Relaxed structures: P213 PdGa(100) on I-42d ZnSiAs2(100)

5 cells of PdGa(100) on 2 of ZnSiAs2(100), with [02-1] along [001]; the film is strained by +2.3% and −0.3% in the plane and −0.8% along its normal. The learned potential PET-MAD placed the film on the substrate, for up to three pairs of terminations. DFT then relaxed up to 6 Å on each side of the interface, with the rest of the substrate held and the rest of the film rigid, and the same atoms of each slab alone.

The interface (64 As, 50 Ga, 50 Pd, 32 Si and 32 Zn atoms), relaxed in r2SCAN+rVV10:
228
Lattice="0 10.9018 0 -11.1835 0 0 0 0 48" pbc="T T F"
As -10.096 0.588 7.094
As -4.504 0.588 7.094
As -6.362 9.709 7.247
As -0.771 9.709 7.247
Si -8.329 10.704 8.571
Si -2.737 10.704 8.571
Si -10.786 8.126 8.725
Si -5.194 8.126 8.725
Zn -10.824 2.205 8.752
Zn -5.232 2.205 8.752
Zn -9.072 6.354 8.884
Zn -3.48 6.354 8.884
As -7.163 1.402 9.908
As -1.571 1.402 9.908
As -9.79 4.137 9.921
As -4.199 4.137 9.921
As -6.874 6.88 9.894
As -1.282 6.88 9.894
As -9.643 9.562 10.165
As -4.051 9.562 10.165
Si -8.411 2.779 11.345
Si -2.819 2.779 11.345
Si -5.64 5.436 11.319
Si -0.049 5.436 11.319
Zn -5.65 0.068 11.358
Zn -0.058 0.068 11.358
Zn -8.3 8.112 11.453
Zn -2.709 8.112 11.453
As -6.99 4.088 12.692
As -1.398 4.088 12.692
As -9.715 1.363 12.762
As -4.123 1.363 12.762
As -9.856 6.814 12.762
As -4.264 6.814 12.762
As -6.99 9.539 12.833
As -1.398 9.539 12.833
Si -8.388 0 14.16
Si -2.796 0 14.16
Zn -5.592 2.725 14.16
Zn 0 2.725 14.16
Zn -8.388 5.451 14.16
Zn -2.796 5.451 14.16
Si -5.592 8.176 14.16
Si 0 8.176 14.16
As -9.786 9.539 15.488
As -4.194 9.539 15.488
As -7.06 1.363 15.558
As -1.468 1.363 15.558
As -9.786 4.088 15.629
As -4.194 4.088 15.629
As -6.919 6.814 15.558
As -1.327 6.814 15.558
Zn -5.592 0 16.956
Zn 0 0 16.956
Si -8.388 2.725 16.956
Si -2.796 2.725 16.956
Si -5.592 5.451 16.956
Si 0 5.451 16.956
Zn -8.388 8.176 16.956
Zn -2.796 8.176 16.956
As -6.99 4.088 18.284
As -1.398 4.088 18.284
As -9.715 1.363 18.354
As -4.123 1.363 18.354
As -9.856 6.814 18.354
As -4.264 6.814 18.354
As -6.99 9.539 18.425
As -1.398 9.539 18.425
Si -8.388 0 19.752
Si -2.796 0 19.752
Zn -5.592 2.725 19.752
Zn 0 2.725 19.752
Zn -8.388 5.451 19.752
Zn -2.796 5.451 19.752
Si -5.592 8.176 19.752
Si 0 8.176 19.752
As -9.786 9.539 21.079
As -4.194 9.539 21.079
As -7.06 1.363 21.15
As -1.468 1.363 21.15
As -9.786 4.088 21.221
As -4.194 4.088 21.221
As -6.919 6.814 21.15
As -1.327 6.814 21.15
Zn -5.592 0 22.548
Zn 0 0 22.548
Si -8.388 2.725 22.548
Si -2.796 2.725 22.548
Si -5.592 5.451 22.548
Si 0 5.451 22.548
Zn -8.388 8.176 22.548
Zn -2.796 8.176 22.548
As -4.123 1.35 23.942
As -6.945 4.037 23.868
As -1.377 4.063 23.854
As -9.859 6.833 23.92
As -4.28 6.848 23.945
As -9.683 1.33 23.981
As -1.387 9.533 24.021
As -6.991 9.568 23.992
Zn -8.371 5.439 25.205
Zn -2.81 5.428 25.231
Zn -0.037 2.681 25.342
Si -11.115 8.229 25.35
Si -5.584 8.269 25.339
Si -2.799 10.888 25.34
Zn -5.652 2.61 25.411
Si -8.319 10.889 25.417
As -6.961 6.837 26.588
As -1.346 6.825 26.599
As -4.051 3.929 26.704
As -9.694 4.054 26.659
As -1.477 1.27 26.769
As -9.684 9.516 26.786
As -4.332 9.768 26.758
As -7.146 1.371 26.961
Si -5.459 5.448 27.717
Zn -2.841 8.222 27.816
Si 0 5.364 27.865
Zn -10.713 0.447 28.155
Si -9.043 2.307 28.173
Si -2.953 2.442 28.252
Zn -8.068 8.193 28.331
Zn -5.708 0.31 28.728
As -1.054 3.624 29.102
As -4.604 7.101 29.115
As -10.315 7.105 29.266
As -6.76 4.582 29.433
Pd -3.671 1.242 30.157
Ga -1.066 0.897 30.348
Pd -8.416 3.093 30.32
Pd -6.296 8.311 30.293
Pd -10.53 9.964 30.42
Ga -8.017 10.014 30.354
Ga -5.288 3.018 30.454
Ga -2.761 7.618 30.547
Ga -9.74 5.149 30.617
Pd -1.337 5.589 30.621
Pd -6.547 0.976 31.309
Ga -9.332 1.124 31.321
Ga -4.682 10.024 31.261
Pd -11.148 3.148 31.408
Ga -2.596 3.537 31.403
Pd -4.298 5.588 31.376
Pd -8.84 7.679 31.424
Pd -2.166 9.827 31.426
Ga -6.904 6.028 31.46
Ga -0.283 7.922 31.516
Pd -4.536 2.75 32.834
Ga -7.233 2.989 32.807
Pd -6.79 9.377 32.825
Pd -0.114 0.611 32.853
Ga -2.8 0.857 32.878
Pd -8.91 4.915 32.884
Pd -2.259 7.106 32.94
Ga -5.029 7.454 32.905
Ga -9.521 9.572 32.946
Ga -0.459 5.153 32.997
Ga -5.744 0.56 33.773
Pd -8.346 0.762 33.817
Ga -10.209 2.709 33.779
Pd -1.672 2.955 33.827
Ga -3.524 4.948 33.796
Pd -6.085 5.109 33.787
Ga -7.973 7.136 33.804
Ga -1.28 9.333 33.82
Pd -3.893 9.479 33.838
Pd -10.564 7.285 33.863
Pd -3.734 1.217 35.23
Pd -8.187 3.356 35.218
Pd -5.971 7.753 35.248
Ga -1.012 0.981 35.326
Ga -5.478 3.152 35.304
Ga -9.913 5.306 35.325
Pd -1.494 5.556 35.279
Ga -3.236 7.511 35.327
Ga -7.691 9.688 35.306
Pd -10.446 9.95 35.269
Ga -9.225 1.23 36.195
Ga -2.514 3.411 36.195
Ga -6.988 5.591 36.195
Ga -0.278 7.771 36.195
Ga -4.751 9.952 36.195
Pd -6.605 1.044 36.256
Pd -11.079 3.225 36.256
Pd -4.369 5.405 36.256
Pd -8.842 7.585 36.256
Pd -2.132 9.766 36.256
Pd -0.087 0.589 37.652
Ga -2.8 0.843 37.723
Pd -4.561 2.769 37.652
Ga -7.273 3.023 37.723
Pd -9.034 4.949 37.652
Ga -0.563 5.204 37.723
Pd -2.324 7.13 37.652
Ga -5.036 7.384 37.723
Pd -6.798 9.31 37.652
Ga -9.51 9.564 37.723
Ga -5.738 0.569 38.588
Pd -8.402 0.771 38.584
Ga -10.212 2.749 38.588
Pd -1.692 2.952 38.584
Ga -3.502 4.93 38.588
Pd -6.165 5.132 38.584
Ga -7.975 7.11 38.588
Pd -10.638 7.312 38.584
Ga -1.265 9.291 38.588
Pd -3.928 9.493 38.584
Pd -3.722 1.237 40.068
Pd -8.195 3.418 40.068
Pd -1.485 5.598 40.068
Pd -5.958 7.778 40.068
Pd -10.432 9.959 40.068
Ga -1.057 0.936 40.262
Ga -5.531 3.116 40.262
Ga -10.004 5.296 40.262
Ga -3.294 7.477 40.262
Ga -7.767 9.657 40.262
Pd -6.703 0.978 40.892
Ga -9.385 1.307 40.948
Pd -11.176 3.159 40.892
Ga -2.675 3.488 40.948
Pd -4.466 5.339 40.892
Ga -7.148 5.668 40.948
Pd -8.939 7.52 40.892
Ga -0.438 7.848 40.948
Pd -2.229 9.7 40.892
Ga -4.911 10.029 40.948

The strained slab of P213 PdGa(100) alone (50 Ga and 50 Pd atoms), relaxed in r2SCAN+rVV10:
100
Lattice="0 10.9018 0 -11.1835 0 0 0 0 24" pbc="T T F"
Ga -1.13 1.096 6.852
Pd -3.693 1.394 6.858
Ga -5.603 3.276 6.852
Pd -8.167 3.574 6.858
Ga -10.077 5.457 6.852
Pd -1.457 5.755 6.858
Ga -3.366 7.637 6.852
Pd -5.93 7.935 6.858
Ga -7.84 9.818 6.852
Pd -10.403 10.116 6.858
Ga -9.172 1.375 7.501
Ga -2.462 3.555 7.502
Ga -6.935 5.736 7.501
Ga -0.225 7.916 7.501
Ga -4.699 10.096 7.501
Pd -6.571 1.052 7.639
Pd -11.045 3.232 7.639
Pd -4.335 5.413 7.639
Pd -8.808 7.593 7.639
Pd -2.098 9.774 7.639
Pd -0.021 0.663 9.137
Pd -4.495 2.844 9.137
Pd -8.968 5.024 9.137
Pd -2.258 7.205 9.137
Pd -6.732 9.385 9.137
Ga -2.77 0.838 9.187
Ga -7.244 3.018 9.187
Ga -0.533 5.198 9.187
Ga -5.007 7.379 9.187
Ga -9.48 9.559 9.187
Ga -5.702 0.615 10.024
Ga -10.175 2.796 10.024
Ga -3.465 4.976 10.024
Ga -7.939 7.156 10.024
Ga -1.228 9.337 10.024
Pd -8.34 0.784 10.062
Pd -1.63 2.964 10.062
Pd -6.104 5.144 10.062
Pd -10.577 7.325 10.062
Pd -3.867 9.505 10.062
Pd -3.703 1.226 11.507
Pd -8.176 3.407 11.507
Pd -1.466 5.587 11.507
Pd -5.94 7.767 11.507
Pd -10.413 9.948 11.507
Ga -0.965 0.997 11.56
Ga -5.439 3.178 11.56
Ga -9.912 5.358 11.56
Ga -3.202 7.538 11.56
Ga -7.675 9.718 11.56
Ga -9.199 1.252 12.437
Ga -2.489 3.432 12.437
Ga -6.962 5.612 12.437
Ga -0.252 7.793 12.437
Ga -4.725 9.973 12.437
Pd -6.58 1.066 12.498
Pd -11.053 3.246 12.498
Pd -4.343 5.426 12.498
Pd -8.816 7.607 12.498
Pd -2.106 9.787 12.498
Pd -0.062 0.61 13.894
Pd -4.535 2.79 13.894
Pd -9.008 4.971 13.894
Pd -2.298 7.151 13.894
Pd -6.772 9.331 13.894
Ga -2.774 0.864 13.965
Ga -7.247 3.045 13.965
Ga -0.537 5.225 13.965
Ga -5.011 7.405 13.965
Ga -9.484 9.586 13.965
Ga -5.713 0.591 14.831
Pd -8.376 0.793 14.826
Ga -10.186 2.771 14.831
Pd -1.666 2.973 14.826
Ga -3.476 4.951 14.831
Pd -6.139 5.153 14.826
Ga -7.949 7.132 14.831
Pd -10.613 7.334 14.826
Ga -1.239 9.312 14.831
Pd -3.902 9.514 14.826
Pd -3.696 1.259 16.31
Pd -8.169 3.439 16.31
Pd -1.459 5.619 16.31
Pd -5.933 7.8 16.31
Pd -10.406 9.98 16.31
Ga -1.032 0.957 16.504
Ga -5.505 3.137 16.504
Ga -9.978 5.318 16.504
Ga -3.268 7.498 16.504
Ga -7.742 9.678 16.504
Pd -6.677 1 17.134
Pd -11.15 3.18 17.134
Pd -4.44 5.36 17.134
Pd -8.914 7.541 17.134
Pd -2.204 9.721 17.134
Ga -9.359 1.329 17.19
Ga -2.649 3.509 17.19
Ga -7.122 5.689 17.19
Ga -0.412 7.87 17.19
Ga -4.885 10.05 17.19
